Relaxed structures from a DFT study of N at the Σ3 (112)[1-10] symmetric tilt grain boundary in bcc W

They can include metastable forms and reference structures, such as a clean host or a free molecule. Learned potentials proposed many of the starting structures, and made any amorphous part.

A periodic cell (1 N and 120 W atoms), relaxed in r2SCAN with the first 18 atoms held:
121
Lattice="8.9633 0 0 4.4816 8.2333 0 0 0 26.0521" pbc="T T T"
W 4.482 0.479 0
W 8.963 0.479 0
W 4.482 3.223 0
W 8.963 3.223 0
W 4.482 5.967 0
W 8.963 5.967 0
W 2.241 2.288 1.37
W 6.722 2.288 1.37
W 6.722 5.033 1.37
W 11.204 5.033 1.37
W 6.722 7.777 1.37
W 11.204 7.777 1.37
W 2.241 2.288 24.682
W 6.722 2.288 24.682
W 6.722 5.033 24.682
W 11.204 5.033 24.682
W 6.722 7.777 24.682
W 11.204 7.777 24.682
W 4.481 1.379 2.627
W 8.962 1.38 2.627
W 4.481 4.123 2.627
W 8.962 4.124 2.627
W 4.481 6.868 2.627
W 8.962 6.868 2.627
W 6.72 0.45 3.922
W 2.239 0.451 3.924
W 2.239 3.194 3.922
W 6.72 3.195 3.925
W 6.72 5.938 3.924
W 11.202 5.937 3.923
W 4.479 2.282 5.207
W 8.96 2.282 5.208
W 4.478 5.027 5.208
W 8.961 5.027 5.208
W 4.478 7.772 5.207
W 8.961 7.772 5.207
W 2.238 1.368 6.497
W 6.72 1.371 6.506
W 6.719 4.114 6.503
W 11.201 4.113 6.502
W 6.719 6.856 6.499
W 11.201 6.862 6.5
W 4.479 0.455 7.794
W 8.96 0.455 7.794
W 4.479 3.202 7.794
W 8.96 3.202 7.794
W 4.479 5.945 7.795
W 8.96 5.946 7.794
W 2.238 2.279 9.086
W 6.719 2.288 9.088
W 6.719 5.03 9.085
W 11.2 5.048 9.063
W 6.719 7.764 9.069
W 11.201 7.781 9.087
W 4.482 1.359 10.374
W 8.955 1.359 10.374
W 4.483 4.109 10.375
W 8.954 4.11 10.375
W 4.48 6.848 10.386
W 8.956 6.849 10.387
W 2.237 3.309 11.542
W 2.236 0.406 11.62
W 11.2 5.968 11.646
W 6.718 0.458 11.655
W 6.72 3.175 11.669
W 6.719 5.917 11.656
N 2.236 1.938 13.026
W 4.452 2.212 13.026
W 8.986 2.209 13.026
W 4.475 4.991 13.025
W 8.962 4.992 13.025
W 4.457 7.695 13.026
W 8.979 7.697 13.026
W 2.237 0.41 14.434
W 6.718 0.462 14.396
W 6.718 3.179 14.382
W 6.718 5.921 14.396
W 11.199 5.971 14.406
W 2.237 3.312 14.508
W 4.483 1.361 15.678
W 8.954 1.361 15.678
W 4.483 4.111 15.677
W 8.954 4.111 15.676
W 4.48 6.851 15.665
W 8.956 6.851 15.665
W 2.238 2.281 16.966
W 6.719 2.29 16.964
W 6.719 5.032 16.967
W 11.201 5.05 16.988
W 6.719 7.766 16.983
W 11.201 7.783 16.965
W 4.479 0.456 18.258
W 8.959 0.456 18.258
W 4.479 3.203 18.257
W 8.96 3.203 18.257
W 4.479 5.946 18.257
W 8.96 5.947 18.257
W 6.719 1.371 19.546
W 6.719 4.115 19.549
W 11.2 4.113 19.55
W 2.238 1.369 19.555
W 6.719 6.858 19.553
W 11.201 6.862 19.552
W 4.479 2.283 20.844
W 8.959 2.283 20.844
W 4.477 5.028 20.844
W 8.96 5.028 20.844
W 4.478 7.772 20.845
W 8.96 7.772 20.845
W 2.238 0.451 22.127
W 6.72 0.45 22.129
W 2.238 3.194 22.13
W 6.72 3.195 22.127
W 6.719 5.939 22.128
W 11.201 5.938 22.129
W 4.481 1.38 23.424
W 8.962 1.38 23.425
W 4.48 4.124 23.425
W 8.961 4.124 23.425
W 4.481 6.869 23.425
W 8.961 6.869 23.425

A periodic cell (1 N and 120 W atoms), relaxed in r2SCAN with the first 18 atoms held:
121
Lattice="8.9633 0 0 4.4816 8.2333 0 0 0 26.0521" pbc="T T T"
W 4.482 0.479 0
W 8.963 0.479 0
W 4.482 3.223 0
W 8.963 3.223 0
W 4.482 5.967 0
W 8.963 5.967 0
W 2.241 2.288 1.37
W 6.722 2.288 1.37
W 6.722 5.033 1.37
W 11.204 5.033 1.37
W 6.722 7.777 1.37
W 11.204 7.777 1.37
W 2.241 2.288 24.682
W 6.722 2.288 24.682
W 6.722 5.033 24.682
W 11.204 5.033 24.682
W 6.722 7.777 24.682
W 11.204 7.777 24.682
W 4.482 1.4 2.629
W 8.964 1.4 2.626
W 4.482 4.145 2.628
W 8.964 4.144 2.626
W 4.482 6.889 2.625
W 8.964 6.89 2.626
W 2.241 0.486 3.922
W 6.723 0.486 3.922
W 2.241 3.234 3.923
W 6.723 3.233 3.923
W 6.723 5.978 3.926
W 11.205 5.977 3.926
W 4.482 2.338 5.209
W 8.964 2.339 5.203
W 4.482 5.082 5.209
W 8.964 5.09 5.204
W 4.482 7.822 5.205
W 8.964 7.827 5.215
W 2.247 1.445 6.495
W 6.719 1.445 6.495
W 6.72 4.193 6.503
W 11.209 4.192 6.503
W 6.726 6.929 6.505
W 11.204 6.929 6.505
W 4.484 0.539 7.806
W 8.966 0.53 7.768
W 4.484 3.293 7.798
W 8.966 3.322 7.755
W 4.484 6.029 7.812
W 8.966 6.041 7.808
W 2.271 2.402 9.07
W 6.697 2.403 9.07
W 6.718 5.146 9.101
W 11.214 5.147 9.101
W 6.725 7.882 9.088
W 11.206 7.882 9.088
W 8.966 1.64 10.156
W 4.484 1.439 10.405
W 4.484 4.195 10.402
W 8.966 4.252 10.386
W 4.485 6.95 10.422
W 8.966 6.962 10.415
W 2.242 3.315 11.642
W 6.727 3.315 11.643
N 8.966 0.498 11.736
W 2.198 0.582 11.676
W 6.77 0.582 11.675
W 6.727 6.047 11.686
W 11.205 6.048 11.686
W 4.483 2.172 13.049
W 8.964 2.192 13.046
W 4.484 4.884 13.073
W 8.965 4.962 13.066
W 8.965 7.692 13.066
W 4.484 7.505 13.264
W 2.247 0.297 14.413
W 6.721 0.297 14.414
W 2.231 3.05 14.384
W 6.736 3.051 14.383
W 6.737 5.779 14.424
W 11.193 5.778 14.424
W 8.965 1.237 15.683
W 4.484 1.252 15.675
W 4.484 3.977 15.681
W 8.966 3.98 15.677
W 4.484 6.709 15.749
W 8.965 6.737 15.679
W 2.241 2.178 16.968
W 6.726 2.178 16.968
W 6.729 4.917 16.977
W 11.202 4.917 16.977
W 6.731 7.669 16.983
W 11.2 7.669 16.982
W 4.484 0.37 18.261
W 8.965 0.37 18.269
W 4.484 3.111 18.262
W 8.965 3.112 18.259
W 4.484 5.852 18.281
W 8.965 5.854 18.261
W 2.242 1.298 19.551
W 6.723 1.298 19.551
W 2.24 4.04 19.553
W 6.725 4.039 19.553
W 6.725 6.785 19.556
W 11.203 6.785 19.555
W 4.481 2.227 20.848
W 8.963 4.971 20.85
W 8.963 7.717 20.849
W 8.963 2.227 20.85
W 4.481 4.97 20.853
W 4.481 7.718 20.853
W 2.24 0.411 22.132
W 6.721 0.411 22.132
W 2.24 3.155 22.131
W 6.721 3.155 22.132
W 6.722 5.9 22.132
W 11.202 5.9 22.132
W 4.481 1.359 23.427
W 8.963 1.36 23.427
W 4.481 4.103 23.428
W 8.963 4.103 23.427
W 4.481 6.848 23.428
W 8.962 6.848 23.427

A periodic cell (1 N and 120 W atoms), relaxed in r2SCAN with the first 18 atoms held:
121
Lattice="8.9633 0 0 4.4816 8.2333 0 0 0 26.0521" pbc="T T T"
W 4.482 0.479 0
W 8.963 0.479 0
W 4.482 3.223 0
W 8.963 3.223 0
W 4.482 5.967 0
W 8.963 5.967 0
W 2.241 2.288 1.37
W 6.722 2.288 1.37
W 6.722 5.033 1.37
W 11.204 5.033 1.37
W 6.722 7.777 1.37
W 11.204 7.777 1.37
W 2.241 2.288 24.682
W 6.722 2.288 24.682
W 6.722 5.033 24.682
W 11.204 5.033 24.682
W 6.722 7.777 24.682
W 11.204 7.777 24.682
W 4.477 1.375 2.628
W 8.958 1.375 2.628
W 4.477 4.119 2.628
W 8.958 4.119 2.629
W 4.476 6.863 2.628
W 8.958 6.864 2.628
W 2.231 0.441 3.925
W 6.713 0.441 3.923
W 2.232 3.185 3.924
W 6.713 3.185 3.925
W 6.712 5.929 3.925
W 11.195 5.929 3.924
W 4.467 2.271 5.209
W 8.949 2.27 5.21
W 4.468 5.014 5.21
W 8.95 5.014 5.209
W 4.468 7.76 5.208
W 8.949 7.759 5.208
W 2.223 1.353 6.505
W 6.706 1.354 6.506
W 6.705 4.098 6.506
W 11.186 4.098 6.506
W 6.705 6.84 6.508
W 11.187 6.842 6.503
W 4.46 0.437 7.794
W 8.944 0.437 7.8
W 4.462 3.183 7.798
W 8.941 3.184 7.8
W 4.462 5.927 7.797
W 8.941 5.925 7.799
W 2.213 2.266 9.082
W 6.697 2.265 9.084
W 6.695 5.006 9.094
W 11.183 5.009 9.086
W 11.182 7.743 9.074
W 6.697 7.75 9.088
W 4.444 1.338 10.366
W 8.942 1.339 10.377
W 4.456 4.089 10.38
W 8.93 4.081 10.384
W 4.454 6.827 10.397
W 8.929 6.821 10.374
W 6.685 0.399 11.581
W 2.214 3.174 11.644
W 2.189 0.413 11.651
W 6.691 3.135 11.673
W 6.691 5.902 11.661
W 11.179 5.899 11.671
W 4.392 2.274 12.953
W 8.96 2.284 12.992
W 4.469 4.997 13.011
W 8.955 5.024 13.004
W 4.452 7.749 13.031
W 8.903 7.747 12.982
W 6.504 0.837 14.16
W 2.226 0.514 14.394
W 2.21 3.259 14.385
W 6.717 3.38 14.399
W 6.767 6.019 14.401
W 11.211 6.042 14.411
N 12.246 7.833 14.933
W 8.942 1.397 15.636
W 8.975 6.927 15.645
W 4.443 1.434 15.67
W 4.469 4.141 15.663
W 8.991 4.161 15.661
W 4.675 6.761 15.773
W 6.722 2.348 16.941
W 11.221 7.832 16.919
W 2.233 2.329 16.96
W 6.78 5.065 16.986
W 11.221 5.069 16.965
W 6.761 7.827 16.988
W 4.507 0.493 18.249
W 8.982 0.482 18.248
W 8.98 3.225 18.24
W 8.993 5.981 18.245
W 4.496 3.23 18.258
W 4.504 5.959 18.286
W 2.255 1.398 19.549
W 6.739 1.392 19.533
W 6.741 4.133 19.547
W 11.214 4.137 19.547
W 11.217 6.886 19.537
W 6.747 6.883 19.558
W 4.491 2.298 20.84
W 8.973 2.297 20.836
W 4.491 5.042 20.849
W 8.976 5.044 20.837
W 4.492 7.79 20.841
W 8.978 7.79 20.838
W 2.249 0.462 22.128
W 6.729 0.461 22.123
W 2.247 3.206 22.125
W 6.731 3.204 22.124
W 6.732 5.95 22.127
W 11.21 5.95 22.126
W 4.487 1.385 23.422
W 8.967 1.386 23.422
W 4.486 4.129 23.424
W 8.966 4.129 23.422
W 4.485 6.875 23.423
W 8.967 6.873 23.423

A periodic cell (1 N and 120 W atoms), relaxed in r2SCAN with the first 18 atoms held:
121
Lattice="8.9633 0 0 4.4816 8.2333 0 0 0 26.0521" pbc="T T T"
W 4.482 0.479 0
W 8.963 0.479 0
W 4.482 3.223 0
W 8.963 3.223 0
W 4.482 5.967 0
W 8.963 5.967 0
W 2.241 2.288 1.37
W 6.722 2.288 1.37
W 6.722 5.033 1.37
W 11.204 5.033 1.37
W 6.722 7.777 1.37
W 11.204 7.777 1.37
W 2.241 2.288 24.682
W 6.722 2.288 24.682
W 6.722 5.033 24.682
W 11.204 5.033 24.682
W 6.722 7.777 24.682
W 11.204 7.777 24.682
W 4.486 1.364 2.626
W 8.968 1.365 2.628
W 4.485 4.108 2.627
W 8.967 4.109 2.627
W 4.485 6.853 2.626
W 8.968 6.853 2.627
W 2.249 0.424 3.921
W 6.731 0.422 3.924
W 2.249 3.167 3.923
W 6.731 3.168 3.924
W 6.731 5.911 3.922
W 11.212 5.911 3.924
W 4.494 2.244 5.207
W 8.975 2.244 5.209
W 4.493 4.987 5.208
W 8.977 4.985 5.21
W 4.494 7.733 5.207
W 8.977 7.732 5.204
W 2.258 1.322 6.502
W 6.744 1.323 6.506
W 2.257 4.061 6.508
W 6.739 4.062 6.503
W 6.738 6.803 6.488
W 11.223 6.807 6.506
W 4.513 0.395 7.783
W 8.98 0.398 7.796
W 4.503 3.147 7.796
W 8.986 3.135 7.812
W 4.497 5.881 7.795
W 8.99 5.88 7.795
W 6.748 7.686 9.03
W 2.265 2.21 9.086
W 6.747 2.227 9.085
W 6.745 4.958 9.077
W 11.227 4.956 9.093
W 11.241 7.716 9.09
W 4.533 1.303 10.349
W 8.985 1.287 10.425
W 4.478 4.037 10.391
W 8.968 4.046 10.396
W 4.502 6.771 10.374
W 9.032 6.753 10.362
W 2.462 0.205 11.506
W 6.72 0.387 11.667
W 2.227 3.1 11.678
W 6.71 3.131 11.657
W 6.73 5.837 11.655
W 11.222 5.86 11.664
N 1.068 1.218 12.341
W 4.463 2.26 13.015
W 4.455 4.985 13.018
W 8.953 5.056 13.038
W 4.462 7.733 13.002
W 9.004 7.758 13.027
W 8.788 2.427 13.191
W 2.219 0.593 14.367
W 6.712 0.555 14.418
W 2.232 3.344 14.435
W 6.638 3.33 14.433
W 6.703 6.06 14.391
W 11.186 6.055 14.407
W 4.463 6.942 15.643
W 4.444 1.439 15.66
W 8.929 1.458 15.701
W 4.452 4.195 15.675
W 8.93 4.211 15.692
W 8.932 6.939 15.666
W 6.695 7.866 16.948
W 2.217 2.37 16.966
W 6.69 2.369 16.981
W 6.694 5.123 16.968
W 11.178 5.12 16.971
W 11.181 7.856 16.964
W 4.459 0.522 18.249
W 8.944 0.517 18.254
W 4.458 3.266 18.255
W 8.94 3.269 18.258
W 4.461 6.012 18.251
W 8.94 6.016 18.255
W 2.223 1.423 19.547
W 6.703 4.17 19.549
W 11.185 4.168 19.548
W 6.703 6.915 19.546
W 11.185 6.914 19.549
W 6.704 1.423 19.551
W 4.467 2.323 20.84
W 8.948 2.323 20.841
W 4.466 5.069 20.84
W 8.948 5.069 20.841
W 4.466 7.812 20.841
W 8.948 7.813 20.841
W 2.23 0.479 22.126
W 6.712 0.478 22.127
W 2.231 3.223 22.127
W 6.712 3.223 22.127
W 6.712 5.968 22.125
W 11.194 5.967 22.126
W 4.476 1.395 23.423
W 8.958 1.395 23.424
W 4.476 4.139 23.423
W 8.958 4.14 23.423
W 4.476 6.883 23.423
W 8.957 6.883 23.423

A periodic cell (1 N and 120 W atoms), relaxed in r2SCAN with the first 18 atoms held:
121
Lattice="8.9633 0 0 4.4816 8.2333 0 0 0 26.0521" pbc="T T T"
W 4.482 0.479 0
W 8.963 0.479 0
W 4.482 3.223 0
W 8.963 3.223 0
W 4.482 5.967 0
W 8.963 5.967 0
W 2.241 2.288 1.37
W 6.722 2.288 1.37
W 6.722 5.033 1.37
W 11.204 5.033 1.37
W 6.722 7.777 1.37
W 11.204 7.777 1.37
W 2.241 2.288 24.682
W 6.722 2.288 24.682
W 6.722 5.033 24.682
W 11.204 5.033 24.682
W 6.722 7.777 24.682
W 11.204 7.777 24.682
W 4.482 1.381 2.624
W 8.963 1.381 2.625
W 4.483 4.128 2.625
W 8.963 4.128 2.624
W 4.481 6.873 2.629
W 8.963 6.872 2.628
W 2.241 0.45 3.916
W 6.723 0.457 3.927
W 2.241 3.201 3.917
W 6.723 3.2 3.92
W 6.723 5.944 3.921
W 11.204 5.952 3.915
W 4.486 2.292 5.198
W 8.96 2.293 5.198
W 4.486 5.04 5.206
W 8.959 5.04 5.206
W 4.482 7.776 5.21
W 8.963 7.776 5.21
W 2.242 1.371 6.471
W 6.724 1.374 6.507
W 6.724 4.126 6.501
W 11.205 4.161 6.46
W 6.724 6.867 6.517
W 11.206 6.874 6.511
W 4.485 0.463 7.8
W 8.965 0.464 7.8
W 4.505 3.218 7.778
W 8.944 3.218 7.778
W 4.49 5.963 7.81
W 8.959 5.963 7.809
W 2.244 2.439 8.864
W 6.725 2.265 9.093
W 6.724 5.019 9.091
W 11.206 5.063 9.088
W 6.725 7.787 9.129
W 11.206 7.785 9.105
W 4.434 1.329 10.418
W 9.015 1.328 10.419
W 4.483 4.075 10.383
W 8.966 4.076 10.383
W 4.48 6.806 10.419
W 8.97 6.806 10.42
N 2.243 1.321 10.469
W 6.725 0.424 11.649
W 2.243 3.135 11.642
W 6.725 3.103 11.646
W 6.725 5.798 11.675
W 11.206 5.896 11.663
W 2.244 0.115 11.997
W 4.465 4.93 13.036
W 8.983 4.929 13.036
W 4.497 2.215 13.058
W 8.953 2.215 13.057
W 4.424 7.674 13.069
W 9.026 7.675 13.069
W 6.725 0.424 14.417
W 2.244 3.167 14.407
W 6.724 3.186 14.395
W 11.206 5.896 14.42
W 6.724 5.953 14.392
W 2.243 0.458 14.541
W 4.504 1.345 15.694
W 8.946 1.345 15.695
W 4.488 4.087 15.675
W 8.961 4.087 15.674
W 4.484 6.826 15.688
W 8.966 6.825 15.689
W 2.244 2.284 16.994
W 6.725 2.277 16.973
W 6.725 5.017 16.966
W 11.207 5.012 16.973
W 6.725 7.755 17.002
W 11.207 7.756 16.977
W 4.487 0.443 18.268
W 8.963 0.443 18.268
W 4.486 3.188 18.263
W 8.964 3.188 18.263
W 4.483 5.929 18.264
W 8.967 5.929 18.264
W 2.242 1.36 19.559
W 6.723 1.359 19.555
W 2.242 4.105 19.558
W 6.724 4.102 19.552
W 6.724 6.845 19.56
W 11.206 6.846 19.554
W 4.482 2.274 20.848
W 8.964 2.275 20.848
W 4.482 5.018 20.849
W 8.963 5.018 20.849
W 4.481 7.762 20.85
W 8.963 7.762 20.85
W 2.241 0.443 22.134
W 6.722 0.444 22.13
W 2.24 3.188 22.132
W 6.722 3.188 22.13
W 6.722 5.932 22.132
W 11.204 5.933 22.132
W 4.482 1.376 23.427
W 8.963 1.376 23.427
W 4.482 4.12 23.427
W 8.963 4.12 23.427
W 4.481 6.865 23.427
W 8.963 6.865 23.428

A periodic cell (1 N and 120 W atoms), relaxed in r2SCAN with the first 18 atoms held:
121
Lattice="8.9633 0 0 4.4816 8.2333 0 0 0 26.0521" pbc="T T T"
W 4.482 0.479 0
W 8.963 0.479 0
W 4.482 3.223 0
W 8.963 3.223 0
W 4.482 5.967 0
W 8.963 5.967 0
W 2.241 2.288 1.37
W 6.722 2.288 1.37
W 6.722 5.033 1.37
W 11.204 5.033 1.37
W 6.722 7.777 1.37
W 11.204 7.777 1.37
W 2.241 2.288 24.682
W 6.722 2.288 24.682
W 6.722 5.033 24.682
W 11.204 5.033 24.682
W 6.722 7.777 24.682
W 11.204 7.777 24.682
W 4.482 1.384 2.632
W 8.963 1.38 2.621
W 4.482 4.129 2.626
W 8.963 4.131 2.62
W 4.482 6.873 2.627
W 8.963 6.881 2.618
W 2.242 0.455 3.925
W 6.722 0.455 3.925
W 2.247 3.204 3.915
W 6.717 3.204 3.915
W 6.717 5.952 3.922
W 11.21 5.952 3.922
W 4.482 2.288 5.214
W 8.964 2.284 5.175
W 4.482 5.039 5.21
W 8.963 5.076 5.163
W 4.482 7.78 5.221
W 8.964 7.788 5.218
W 2.244 1.379 6.506
W 6.721 1.379 6.506
W 2.27 4.135 6.486
W 6.697 4.135 6.487
W 6.715 6.878 6.518
W 11.214 6.878 6.518
W 8.967 3.374 7.567
W 4.484 0.465 7.827
W 8.966 0.463 7.845
W 4.484 3.182 7.822
W 4.484 5.94 7.816
W 8.965 5.983 7.803
N 8.963 2.234 9.13
W 2.208 2.261 9.117
W 6.76 2.261 9.117
W 6.722 5.008 9.093
W 11.209 5.008 9.093
W 6.731 7.739 9.128
W 11.2 7.739 9.129
W 4.483 1.323 10.402
W 4.484 4.036 10.4
W 8.966 4.04 10.391
W 4.484 6.751 10.428
W 8.965 6.793 10.412
W 8.965 1.12 10.706
W 2.286 0.36 11.714
W 6.681 0.36 11.713
W 2.25 3.125 11.692
W 6.717 3.125 11.694
W 6.732 5.853 11.682
W 11.2 5.852 11.682
W 4.483 4.944 13.048
W 8.965 4.947 13.049
W 4.483 2.208 13.057
W 8.965 2.219 13.099
W 4.484 7.671 13.114
W 8.964 7.688 13.056
W 2.236 0.412 14.436
W 6.731 0.412 14.436
W 2.247 3.162 14.428
W 6.72 3.163 14.428
W 6.731 5.9 14.423
W 11.2 5.901 14.422
W 4.484 1.325 15.683
W 8.965 1.33 15.707
W 4.484 4.072 15.684
W 8.966 4.074 15.69
W 4.484 6.81 15.687
W 8.966 6.816 15.685
W 2.244 2.264 16.983
W 6.724 2.264 16.983
W 6.725 5.007 16.98
W 11.207 5.007 16.98
W 6.726 7.75 16.982
W 11.206 7.75 16.982
W 4.484 0.433 18.265
W 8.966 0.432 18.267
W 4.484 3.178 18.264
W 8.966 3.18 18.268
W 4.484 5.921 18.264
W 8.966 5.923 18.265
W 2.242 1.35 19.558
W 6.723 1.351 19.558
W 2.241 4.095 19.557
W 6.724 4.095 19.558
W 6.724 6.839 19.558
W 11.205 6.839 19.558
W 4.481 5.012 20.85
W 8.963 7.757 20.849
W 4.481 2.268 20.85
W 8.963 2.267 20.851
W 8.963 5.012 20.851
W 4.481 7.757 20.85
W 2.24 0.439 22.133
W 6.722 0.44 22.133
W 2.241 3.184 22.133
W 6.722 3.184 22.133
W 6.722 5.928 22.132
W 11.204 5.928 22.132
W 4.481 1.374 23.427
W 8.963 1.373 23.427
W 4.481 4.118 23.427
W 8.963 4.118 23.427
W 4.481 6.862 23.427
W 8.963 6.863 23.427

A periodic cell (1 N and 119 W atoms), relaxed in r2SCAN with the first 18 atoms held:
120
Lattice="8.9633 0 0 4.4816 8.2333 0 0 0 26.0521" pbc="T T T"
W 4.482 0.479 0
W 8.963 0.479 0
W 4.482 3.223 0
W 8.963 3.223 0
W 4.482 5.967 0
W 8.963 5.967 0
W 2.241 2.288 1.37
W 6.722 2.288 1.37
W 6.722 5.033 1.37
W 11.204 5.033 1.37
W 6.722 7.777 1.37
W 11.204 7.777 1.37
W 2.241 2.288 24.682
W 6.722 2.288 24.682
W 6.722 5.033 24.682
W 11.204 5.033 24.682
W 6.722 7.777 24.682
W 11.204 7.777 24.682
W 4.484 1.378 2.637
W 8.966 1.377 2.637
W 4.484 4.122 2.637
W 8.966 4.122 2.635
W 4.485 6.866 2.638
W 8.965 6.867 2.636
W 2.245 0.446 3.94
W 6.727 0.448 3.936
W 2.246 3.19 3.937
W 6.726 3.191 3.939
W 6.728 5.936 3.938
W 11.209 5.936 3.934
W 4.489 2.276 5.229
W 8.967 2.278 5.225
W 4.492 5.021 5.231
W 8.967 5.022 5.219
W 4.491 7.77 5.229
W 8.969 7.771 5.227
W 2.251 1.36 6.534
W 6.731 1.366 6.528
W 2.254 4.105 6.522
W 6.726 4.109 6.528
W 6.732 6.86 6.538
W 11.219 6.852 6.515
W 4.49 0.451 7.828
W 8.981 0.456 7.829
W 4.499 3.186 7.834
W 8.968 3.195 7.815
W 4.504 5.95 7.821
W 8.974 5.931 7.792
W 2.229 2.295 9.121
W 6.724 2.281 9.12
W 6.734 5.039 9.118
W 11.243 5.008 9.088
W 11.227 7.777 9.094
W 6.74 7.814 9.204
W 9.13 6.719 10.318
W 8.972 1.351 10.425
W 4.503 4.104 10.412
W 8.954 4.077 10.406
W 4.462 6.86 10.41
W 4.403 1.304 10.467
N 7.699 7.914 11.149
W 6.727 6.144 11.64
W 6.708 0.454 11.651
W 2.241 3.161 11.658
W 6.711 3.222 11.673
W 11.226 5.873 11.681
W 4.494 2.313 13.038
W 8.943 2.28 13.004
W 4.481 5.029 13.037
W 8.939 5.028 13.023
W 4.452 7.78 13.031
W 8.887 7.811 12.962
W 2.203 0.507 14.287
W 6.699 0.478 14.377
W 2.226 3.234 14.373
W 6.71 3.215 14.405
W 6.706 5.955 14.351
W 11.173 5.997 14.389
W 4.455 1.38 15.639
W 8.956 1.387 15.645
W 8.947 4.134 15.647
W 4.468 6.879 15.636
W 8.939 6.882 15.624
W 4.463 4.136 15.654
W 2.226 2.31 16.924
W 6.706 2.306 16.943
W 6.709 5.058 16.942
W 11.188 5.063 16.94
W 6.707 7.797 16.908
W 11.188 7.803 16.941
W 4.465 0.477 18.222
W 8.954 0.478 18.225
W 4.467 3.221 18.23
W 8.953 3.223 18.231
W 4.47 5.968 18.232
W 8.948 5.969 18.23
W 2.23 1.383 19.521
W 6.711 1.386 19.527
W 6.712 4.129 19.527
W 11.193 4.128 19.526
W 6.712 6.878 19.523
W 11.193 6.876 19.527
W 4.472 2.295 20.825
W 8.954 2.295 20.825
W 4.474 5.041 20.825
W 8.954 5.042 20.825
W 4.473 7.784 20.825
W 8.954 7.785 20.825
W 2.234 0.46 22.114
W 6.716 0.458 22.116
W 2.234 3.203 22.114
W 6.716 3.204 22.116
W 6.716 5.947 22.113
W 11.197 5.946 22.115
W 4.479 1.385 23.415
W 8.96 1.384 23.415
W 4.478 4.129 23.416
W 8.959 4.129 23.415
W 4.479 6.874 23.415
W 8.96 6.873 23.415

A slab (1 N and 120 W atoms), relaxed in r2SCAN with the first 18 atoms held:
121
Lattice="8.9633 0 0 4.4816 8.2333 0 0 0 37.33" pbc="T T F"
W 2.239 2.252 17.942
W 6.721 2.252 17.942
W 6.721 4.997 17.942
W 11.203 4.997 17.942
W 6.721 7.741 17.942
W 11.203 7.741 17.942
W 4.48 0.487 19.323
W 8.961 0.487 19.323
W 4.48 3.231 19.323
W 8.962 3.231 19.323
W 4.48 5.976 19.323
W 8.962 5.976 19.323
W 2.239 2.33 20.679
W 6.721 2.33 20.679
W 6.721 5.074 20.679
W 11.203 5.074 20.679
W 6.721 7.819 20.679
W 11.203 7.819 20.679
W 4.489 2.19 6.504
W 8.971 2.19 6.504
W 4.489 4.934 6.504
W 8.97 4.934 6.504
W 4.489 7.679 6.504
W 8.971 7.679 6.504
W 2.247 0.422 7.601
W 6.728 0.422 7.601
W 2.247 3.166 7.601
W 6.728 3.166 7.601
W 6.728 5.911 7.601
W 11.21 5.911 7.601
W 4.486 1.378 8.913
W 8.968 1.378 8.913
W 4.487 4.123 8.913
W 8.968 4.123 8.913
W 4.487 6.867 8.913
W 8.968 6.867 8.913
W 2.244 2.277 10.197
W 6.726 2.277 10.196
W 6.726 5.022 10.196
W 11.207 5.022 10.196
W 6.726 7.766 10.196
W 11.207 7.766 10.196
W 4.484 0.436 11.521
W 8.966 0.436 11.521
W 4.484 3.181 11.521
W 8.966 3.181 11.521
W 4.484 5.925 11.521
W 8.966 5.925 11.521
W 2.242 1.342 12.796
W 6.724 1.342 12.796
W 2.242 4.086 12.796
W 6.724 4.086 12.796
W 6.724 6.83 12.796
W 11.206 6.83 12.796
W 4.482 2.265 14.095
W 8.964 2.266 14.095
W 4.482 5.01 14.095
W 8.964 5.01 14.096
W 4.482 7.755 14.096
W 8.964 7.755 14.096
W 2.241 0.426 15.376
W 6.723 0.426 15.376
W 2.241 3.171 15.376
W 6.722 3.171 15.376
W 6.723 5.915 15.376
W 11.204 5.915 15.376
W 4.481 1.354 16.685
W 8.963 1.355 16.684
W 4.481 4.099 16.684
W 8.963 4.099 16.684
W 4.481 6.843 16.684
W 8.963 6.843 16.684
W 4.481 1.415 21.954
W 8.963 1.415 21.954
W 4.48 4.159 21.953
W 8.963 4.159 21.954
W 4.481 6.904 21.952
W 8.962 6.904 21.952
W 2.24 0.492 23.248
W 6.722 0.492 23.246
W 2.24 3.238 23.25
W 6.721 3.237 23.248
W 6.721 5.981 23.244
W 11.203 5.981 23.249
W 4.48 2.314 24.535
W 8.963 2.314 24.535
W 4.482 5.061 24.536
W 8.962 5.061 24.535
W 4.482 7.802 24.533
W 8.961 7.803 24.533
W 2.241 1.417 25.818
W 6.722 1.409 25.814
W 6.722 4.153 25.816
W 11.204 4.153 25.819
W 6.723 6.9 25.822
W 11.204 6.896 25.814
W 4.482 0.502 27.138
W 8.963 0.503 27.138
W 4.473 3.249 27.136
W 8.972 3.25 27.136
W 4.474 5.986 27.138
W 8.971 5.986 27.138
W 2.242 2.329 28.435
W 6.723 2.349 28.416
W 6.724 5.087 28.412
W 11.205 5.088 28.432
W 6.724 7.806 28.372
W 11.204 7.837 28.415
W 4.48 1.393 29.703
W 8.967 1.391 29.701
W 4.479 4.145 29.745
W 8.97 4.143 29.746
W 4.502 6.889 29.721
W 8.945 6.89 29.722
W 6.725 0.427 30.813
W 6.724 3.147 30.817
W 6.724 5.882 30.835
W 11.206 5.958 30.831
W 2.242 0.405 30.91
W 2.244 3.214 30.948
N 2.251 1.796 32.191
